Relaxed structures: Cmcm InBr(010) on P63/mmc MoTe2(0001)

5 cells of InBr(010) on 9 of MoTe2(0001), with [10-1] along [1-100]; the film is strained by −0.1% and −4.0% in the plane and +1.9% along its normal. The learned potential PET-MAD placed the film on the substrate, for up to three pairs of terminations. DFT then relaxed up to 6 Å on each side of the interface, with the rest of the substrate held and the rest of the film rigid, and the same atoms of each slab alone.

The interface (40 Br, 40 In, 36 Mo and 72 Te atoms), relaxed in r2SCAN+rVV10:
188
Lattice="0 6.1415 0 -15.9562 -3.0708 0 0 0 64" pbc="T T F"
Te -14.188 -2.047 6.763
Te -10.642 -2.047 6.763
Te -12.415 1.024 6.763
Te -8.87 1.024 6.763
Te -5.324 1.024 6.763
Te -1.778 1.024 6.763
Te -7.097 4.094 6.763
Te -3.551 4.094 6.763
Te -0.005 4.094 6.763
Mo -12.417 -1.023 8.553
Mo -8.871 -1.023 8.553
Mo -5.326 -1.023 8.553
Mo -14.19 2.048 8.553
Mo -10.644 2.048 8.553
Mo -7.099 2.048 8.553
Mo -3.553 2.048 8.553
Mo -0.007 2.048 8.553
Mo -1.78 5.119 8.553
Te -14.189 -2.047 10.347
Te -10.643 -2.047 10.347
Te -12.416 1.023 10.347
Te -8.87 1.024 10.347
Te -5.325 1.024 10.347
Te -1.779 1.024 10.347
Te -7.098 4.094 10.347
Te -3.552 4.094 10.347
Te -0.006 4.094 10.347
Te -12.41 -1.024 13.824
Te -8.865 -1.024 13.824
Te -5.319 -1.024 13.824
Te -14.183 2.047 13.824
Te -10.638 2.047 13.824
Te -7.092 2.047 13.824
Te -3.546 2.047 13.824
Te 0 2.047 13.824
Te -1.773 5.118 13.824
Mo -14.183 -2.047 15.62
Mo -10.638 -2.047 15.62
Mo -12.41 1.024 15.62
Mo -8.865 1.024 15.62
Mo -5.319 1.024 15.62
Mo -1.773 1.024 15.62
Mo -7.092 4.094 15.62
Mo -3.546 4.094 15.62
Mo 0 4.094 15.62
Te -12.41 -1.024 17.415
Te -8.865 -1.024 17.415
Te -5.319 -1.024 17.415
Te -14.183 2.047 17.415
Te -10.638 2.047 17.415
Te -7.092 2.047 17.415
Te -3.546 2.047 17.415
Te 0 2.047 17.415
Te -1.773 5.118 17.415
Te -14.183 -2.047 20.944
Te -10.638 -2.047 20.944
Te -12.41 1.024 20.944
Te -8.865 1.024 20.944
Te -5.319 1.024 20.944
Te -1.773 1.024 20.944
Te -7.092 4.094 20.944
Te -3.546 4.094 20.944
Te 0 4.094 20.944
Mo -12.41 -1.024 22.739
Mo -8.865 -1.024 22.739
Mo -5.319 -1.024 22.739
Mo -14.183 2.047 22.739
Mo -10.638 2.047 22.739
Mo -7.092 2.047 22.739
Mo -3.546 2.047 22.739
Mo 0 2.047 22.739
Mo -1.773 5.118 22.739
Te -14.183 -2.047 24.535
Te -10.638 -2.047 24.535
Te -12.41 1.024 24.535
Te -8.865 1.024 24.535
Te -5.319 1.024 24.535
Te -1.773 1.024 24.535
Te -7.092 4.094 24.535
Te -3.546 4.094 24.535
Te 0 4.094 24.535
Te -8.861 -1.051 28.035
Te -15.954 -1.048 28.03
Te -12.405 -1.044 28.03
Te -14.173 2.026 28.031
Te -10.624 2.023 28.03
Te -7.085 2.026 28.026
Te -3.537 2.025 28.025
Te -5.311 5.097 28.031
Te -1.761 5.09 28.035
Mo -14.182 -2.066 29.822
Mo -15.939 0.994 29.828
Mo -12.395 1.004 29.822
Mo -8.85 0.997 29.825
Mo -5.31 1.01 29.817
Mo -1.771 0.998 29.825
Mo -10.639 4.065 29.827
Mo -7.085 4.067 29.825
Mo -3.538 4.067 29.825
Te -8.864 -1.057 31.615
Te -12.414 -1.039 31.615
Te -14.164 2.033 31.615
Te -10.618 2.014 31.623
Te -7.079 2.022 31.623
Te -3.541 2.022 31.623
Te -0.003 2.014 31.624
Te -5.311 5.108 31.607
Te -1.759 5.084 31.614
In -14.867 0.459 34.84
In -8.483 0.549 34.825
In -2.081 0.559 34.819
In -11.658 3.536 34.838
In -5.286 3.478 34.834
Br -14.84 -2.611 35.441
Br -5.283 0.406 35.437
Br -11.687 0.468 35.443
Br -8.465 3.625 35.448
Br -2.109 3.636 35.446
Br -14.864 0.471 37.844
Br -8.472 0.517 37.833
Br -2.084 0.523 37.828
Br -11.666 3.545 37.841
Br -5.292 3.512 37.84
In -14.859 -2.597 38.483
In -11.666 0.475 38.482
In -5.279 0.456 38.476
In -8.48 3.57 38.483
In -2.103 3.574 38.48
In -13.268 -1.053 41.027
In -6.886 -1.053 41.027
In -10.077 2.018 41.027
In -3.694 2.018 41.027
In -0.503 5.089 41.027
Br -10.072 -1.049 41.681
Br -13.263 2.022 41.681
Br -6.88 2.022 41.681
Br -0.498 2.022 41.681
Br -3.689 5.092 41.681
Br -13.264 -1.047 44.047
Br -6.882 -1.047 44.047
Br -10.073 2.023 44.047
Br -3.691 2.023 44.047
Br -0.499 5.094 44.047
In -10.08 -1.047 44.705
In -13.272 2.024 44.705
In -6.889 2.024 44.705
In -0.507 2.024 44.705
In -3.698 5.095 44.705
In -14.864 0.483 47.253
In -8.481 0.483 47.253
In -2.099 0.483 47.253
In -11.673 3.554 47.253
In -5.29 3.554 47.253
Br -14.859 -2.585 47.908
Br -11.667 0.486 47.908
Br -5.285 0.486 47.908
Br -8.476 3.557 47.908
Br -2.094 3.557 47.908
Br -14.86 0.488 50.273
Br -8.477 0.488 50.273
Br -2.095 0.488 50.273
Br -11.669 3.559 50.273
Br -5.286 3.559 50.273
In -14.867 -2.582 50.932
In -11.676 0.489 50.932
In -5.294 0.489 50.932
In -8.485 3.559 50.932
In -2.102 3.559 50.932
In -13.274 -1.051 53.505
In -6.891 -1.051 53.505
In -10.083 2.02 53.505
In -3.7 2.02 53.505
In -0.509 5.091 53.505
Br -10.066 -1.038 54.171
Br -13.258 2.033 54.171
Br -6.875 2.033 54.171
Br -0.493 2.033 54.171
Br -3.684 5.104 54.171
Br -13.256 -1.046 56.514
Br -6.873 -1.046 56.514
Br -10.065 2.025 56.514
Br -3.682 2.025 56.514
Br -0.491 5.096 56.514
In -10.072 -1.05 57.205
In -13.263 2.02 57.205
In -6.881 2.02 57.205
In -0.498 2.02 57.205
In -3.689 5.091 57.205

The strained slab of Cmcm InBr(010) alone (40 Br and 40 In atoms), relaxed in r2SCAN+rVV10:
80
Lattice="0 6.1415 0 -15.9562 -3.0708 0 0 0 35.84" pbc="T T F"
In -14.86 0.467 6.696
In -8.478 0.467 6.696
In -2.095 0.467 6.696
In -11.669 3.537 6.696
In -5.286 3.537 6.696
Br -14.855 -2.596 7.385
Br -11.664 0.474 7.385
Br -5.281 0.474 7.385
Br -8.472 3.545 7.385
Br -2.09 3.545 7.385
Br -14.856 0.476 9.725
Br -8.473 0.476 9.725
Br -2.091 0.476 9.725
Br -11.665 3.547 9.725
Br -5.282 3.547 9.725
In -14.86 -2.599 10.392
In -11.669 0.472 10.392
In -5.286 0.472 10.392
In -8.477 3.543 10.392
In -2.095 3.543 10.392
In -13.264 -1.064 12.966
In -6.881 -1.064 12.966
In -10.072 2.007 12.966
In -3.69 2.007 12.966
In -0.499 5.077 12.966
Br -10.067 -1.061 13.621
Br -13.259 2.01 13.621
Br -6.876 2.01 13.621
Br -0.494 2.01 13.621
Br -3.685 5.081 13.621
Br -13.26 -1.059 15.986
Br -6.877 -1.059 15.986
Br -10.069 2.012 15.986
Br -3.686 2.012 15.986
Br -0.495 5.083 15.986
In -10.076 -1.058 16.644
In -13.267 2.013 16.644
In -6.885 2.013 16.644
In -0.502 2.013 16.644
In -3.694 5.083 16.644
In -14.859 0.471 19.192
In -8.477 0.471 19.192
In -2.094 0.471 19.192
In -11.668 3.542 19.192
In -5.286 3.542 19.192
Br -14.854 -2.596 19.847
Br -11.663 0.475 19.847
Br -5.28 0.475 19.847
Br -8.472 3.545 19.847
Br -2.089 3.545 19.847
Br -14.855 0.477 22.213
Br -8.473 0.476 22.213
Br -2.091 0.477 22.213
Br -11.664 3.547 22.213
Br -5.282 3.547 22.213
In -14.863 -2.594 22.871
In -11.672 0.477 22.871
In -5.289 0.477 22.871
In -8.48 3.548 22.871
In -2.098 3.548 22.871
In -13.27 -1.062 25.444
In -6.887 -1.062 25.444
In -10.078 2.009 25.444
In -3.696 2.009 25.444
In -0.504 5.08 25.444
Br -10.062 -1.049 26.11
Br -13.253 2.021 26.11
Br -6.871 2.021 26.11
Br -0.488 2.021 26.11
Br -3.68 5.092 26.11
Br -13.252 -1.057 28.453
Br -6.869 -1.057 28.453
Br -10.06 2.014 28.453
Br -3.678 2.014 28.453
Br -0.487 5.085 28.453
In -10.068 -1.062 29.144
In -13.259 2.009 29.144
In -6.876 2.009 29.144
In -0.494 2.009 29.144
In -3.685 5.08 29.144
